Relaxed crystal structures

Zn5Te4Se (P3m1), relaxed in HSE06+D3:
{"group": "P3m1", "cell": {"a": 4.207, "c": 34.574}, "sites": [["Zn", "1a", 0, 0, 0], ["Zn", "1a", 0, 0, 0.1929], ["Zn", "1a", 0, 0, 0.3864], ["Zn", "1a", 0, 0, 0.5912], ["Zn", "1a", 0, 0, 0.7956], ["Zn", "1b", "1/3", "2/3", 0.1025], ["Zn", "1b", "1/3", "2/3", 0.2959], ["Zn", "1b", "1/3", "2/3", 0.489], ["Zn", "1b", "1/3", "2/3", 0.6934], ["Zn", "1b", "1/3", "2/3", 0.8978], ["Te", "1a", 0, 0, 0.0755], ["Te", "1a", 0, 0, 0.2689], ["Te", "1a", 0, 0, 0.4623], ["Te", "1a", 0, 0, 0.6667], ["Te", "1a", 0, 0, 0.8711], ["Te", "1b", "1/3", "2/3", 0.5645], ["Te", "1b", "1/3", "2/3", 0.7689], ["Te", "1b", "1/3", "2/3", 0.9733], ["Se", "1b", "1/3", "2/3", 0.173], ["Se", "1b", "1/3", "2/3", 0.3664]]}

K5TeSe2 (I4/m), relaxed in HSE06+D3:
{"group": "I4/m", "cell": {"a": 12.772, "c": 6.009}, "sites": [["K", "8h", 0.0931, 0.2298, 0], ["K", "8h", 0.4094, 0.725, 0], ["K", "4d", 0, 0.5, 0.25], ["Se", "8h", 0.1544, 0.6546, 0], ["Te", "4e", 0, 0, 0.2309]]}

K8ZnTe2Se4 (I-4), relaxed in HSE06+D3:
{"group": "I-4", "cell": {"a": 12.209, "c": 5.895}, "sites": [["K", "8g", 0.0827, 0.243, -0.0249], ["K", "8g", 0.4068, 0.7319, 1.0137], ["Zn", "2c", 0, 0.5, 0.25], ["Se", "8g", 0.1392, 0.6323, 0.0423], ["Te", "4e", 0, 0, 0.2335]]}

K2TeSe (P31m), relaxed in HSE06+D3:
{"group": "P31m", "cell": {"a": 9.031, "c": 6.025}, "sites": [["K", "3c", 0.319, 0, 0.025], ["K", "3c", 0.6526, 0, 0.479], ["Se", "1a", 0, 0, 0.2861], ["Te", "1a", 0, 0, 0.7138], ["Se", "2b", "1/3", "2/3", 0.2156], ["Te", "2b", "1/3", "2/3", 0.7853]]}

K2TeSe (Pnma), relaxed in HSE06+D3:
{"group": "Pnma", "cell": {"a": 9.098, "b": 9.216, "c": 6.058}, "sites": [["K", "8d", 0.1242, 0.0424, 0.2452], ["Te", "4c", 0.127, 0.25, 0.751], ["Se", "4c", 0.3757, 0.25, 0.0343]]}

ZnAl2Se3 (P3m1), relaxed in HSE06+D3:
{"group": "P3m1", "cell": {"a": 3.784, "c": 11.172}, "sites": [["Se", "1a", 0, 0, 0], ["Al", "1b", "1/3", "2/3", 0.0938], ["Se", "1b", "1/3", "2/3", 0.3004], ["Zn", "1c", "2/3", "1/3", 0.4052], ["Al", "1c", "2/3", "1/3", 0.6234], ["Se", "1b", "1/3", "2/3", 0.7253]]}

W2TeSe3 (P-6m2), relaxed in HSE06+D3:
{"group": "P-6m2", "cell": {"a": 6.576, "c": 7.167}, "sites": [["W", "3j", 0.1715, 0.8285, 0], ["W", "1e", "2/3", "1/3", 0], ["Te", "2g", 0, 0, 0.2537], ["Se", "6n", 0.5008, 0.4992, 0.2329]]}

ZnGa4Se5 (P-3m1), relaxed in HSE06+D3:
{"group": "P-3m1", "cell": {"a": 3.793, "c": 37.68}, "sites": [["Zn", "2d", "1/3", "2/3", 0.023], ["Se", "2d", "2/3", "1/3", 0.047], ["Se", "2d", "1/3", "2/3", 0.128], ["Ga", "2d", "2/3", "1/3", 0.1579], ["Ga", "2d", "2/3", "1/3", 0.2224], ["Se", "2d", "1/3", "2/3", 0.2523], ["Se", "2d", "2/3", "1/3", 0.3346], ["Ga", "2d", "1/3", "2/3", 0.3644], ["Ga", "2d", "1/3", "2/3", 0.429], ["Se", "2d", "2/3", "1/3", 0.4588]]}

ZnGa4Se5 (P-3m1), relaxed in r2SCAN:
{"group": "P-3m1", "cell": {"a": 3.83, "c": 40.078}, "sites": [["Zn", "2d", "1/3", "2/3", 0.0221], ["Se", "2d", "2/3", "1/3", 0.0442], ["Se", "2d", "1/3", "2/3", 0.1321], ["Ga", "2d", "2/3", "1/3", 0.1602], ["Ga", "2d", "2/3", "1/3", 0.2211], ["Se", "2d", "1/3", "2/3", 0.2492], ["Se", "2d", "2/3", "1/3", 0.3383], ["Ga", "2d", "1/3", "2/3", 0.3664], ["Ga", "2d", "1/3", "2/3", 0.4274], ["Se", "2d", "2/3", "1/3", 0.4555]]}

ZnGa4Se5 (P3m1), relaxed in HSE06+D3:
{"group": "P3m1", "cell": {"a": 3.797, "c": 37.376}, "sites": [["Zn", "1b", "1/3", "2/3", 0.0231], ["Zn", "1c", "2/3", "1/3", 0.9765], ["Se", "1c", "2/3", "1/3", 0.0472], ["Se", "1b", "1/3", "2/3", 0.9525], ["Se", "1a", 0, 0, 0.1266], ["Ga", "1b", "1/3", "2/3", 0.1566], ["Ga", "1b", "1/3", "2/3", 0.2216], ["Se", "1a", 0, 0, 0.2517], ["Se", "1b", "1/3", "2/3", 0.3334], ["Ga", "1c", "2/3", "1/3", 0.3634], ["Ga", "1c", "2/3", "1/3", 0.4284], ["Se", "1b", "1/3", "2/3", 0.4585], ["Se", "1c", "2/3", "1/3", 0.5402], ["Ga", "1a", 0, 0, 0.5702], ["Ga", "1a", 0, 0, 0.6352], ["Se", "1c", "2/3", "1/3", 0.6653], ["Se", "1a", 0, 0, 0.7469], ["Ga", "1b", "1/3", "2/3", 0.777], ["Ga", "1b", "1/3", "2/3", 0.842], ["Se", "1a", 0, 0, 0.8721]]}

ZnGa4Se5 (P-3m1), relaxed in HSE06+D3:
{"group": "P-3m1", "cell": {"a": 3.788, "c": 75.625}, "sites": [["Se", "2d", "2/3", "1/3", 0.0207], ["Ga", "2d", "1/3", "2/3", 0.0356], ["Ga", "2d", "1/3", "2/3", 0.0678], ["Se", "2d", "2/3", "1/3", 0.0827], ["Se", "2d", "1/3", "2/3", 0.1232], ["Zn", "2d", "2/3", "1/3", 0.1351], ["Zn", "2d", "1/3", "2/3", 0.1582], ["Se", "2d", "2/3", "1/3", 0.1701], ["Se", "2d", "1/3", "2/3", 0.2106], ["Ga", "2d", "2/3", "1/3", 0.2256], ["Ga", "2d", "2/3", "1/3", 0.2577], ["Se", "2d", "1/3", "2/3", 0.2727], ["Se", "2d", "2/3", "1/3", 0.314], ["Ga", "2d", "1/3", "2/3", 0.3289], ["Ga", "2d", "1/3", "2/3", 0.3611], ["Se", "2d", "2/3", "1/3", 0.376], ["Se", "2d", "1/3", "2/3", 0.4173], ["Ga", "2d", "2/3", "1/3", 0.4322], ["Ga", "2d", "2/3", "1/3", 0.4644], ["Se", "2d", "1/3", "2/3", 0.4794]]}

ZnGa4Se5 (P3m1), relaxed in HSE06+D3:
{"group": "P3m1", "cell": {"a": 3.772, "c": 18.879}, "sites": [["Se", "1a", 0, 0, 0], ["Ga", "1b", "1/3", "2/3", 0.0579], ["Se", "1b", "1/3", "2/3", 0.1813], ["Zn", "1c", "2/3", "1/3", 0.2424], ["Ga", "1c", "2/3", "1/3", 0.3693], ["Se", "1b", "1/3", "2/3", 0.4309], ["Se", "1c", "2/3", "1/3", 0.5903], ["Ga", "1a", 0, 0, 0.6495], ["Ga", "1a", 0, 0, 0.7783], ["Se", "1c", "2/3", "1/3", 0.8394]]}

ZnGa4Se5 (Cmcm), relaxed in HSE06+D3:
{"group": "Cmcm", "cell": {"a": 3.821, "b": 32.893, "c": 15.564}, "sites": [["Zn", "8f", 0, 0.276, 0.0716], ["Ga", "8f", 0, 0.069, 0.1719], ["Ga", "8f", 0, 0.4726, 0.1723], ["Ga", "8f", 0, 0.6681, 0.1723], ["Ga", "8f", 0, 0.8726, 0.1721], ["Se", "8f", 0, 0.1359, 0.1012], ["Se", "8f", 0, 0.3473, 0.0916], ["Se", "8f", 0, 0.5382, 0.0974], ["Se", "8f", 0, 0.7331, 0.0953], ["Se", "8f", 0, 0.94, 0.102]]}
